Relaxed crystal structures

MnCrO4 (Cmcm), relaxed in PBE+U:
{"group": "Cmcm", "cell": {"a": 5.63, "b": 8.619, "c": 6.733}, "sites": [["Mn", "4a", 0, 0, 0], ["Cr", "4c", 0, 0.3548, 0.25], ["O", "8f", 0, 0.2448, 0.0532], ["O", "8g", 0.2482, 0.4659, 0.25]]}

Mn7O12 (C2/m), relaxed in r2SCAN+U:
{"group": "C2/m", "cell": {"a": 10.166, "b": 8.58, "c": 4.937, "beta": 80.08}, "sites": [["Mn", "4i", 0.1945, 0, 0.4295], ["Mn", "4g", 0, 0.1627, 0], ["Mn", "4h", 0, 0.3249, 0.5], ["Mn", "2b", 0, 0.5, 0], ["O", "4i", 0.1048, 0, 0.0932], ["O", "8j", 0.1025, 0.1822, 0.6423], ["O", "8j", 0.096, 0.3345, 0.1352], ["O", "4i", 0.1, 0.5, 0.6319]]}

MnCrO3 (R3), relaxed in r2SCAN+U:
{"group": "R3", "cell": {"a": 5.02, "c": 13.638}, "sites": [["Mn", "3a", 0, 0, 0.158], ["Mn", "3a", 0, 0, 0.3671], ["Cr", "3a", 0, 0, 0.6485], ["Cr", "3a", 0, 0, 0.8486], ["O", "9b", 0.302, -0.0107, 0.2459], ["O", "9b", 0.6834, 0.9587, 0.7536]]}
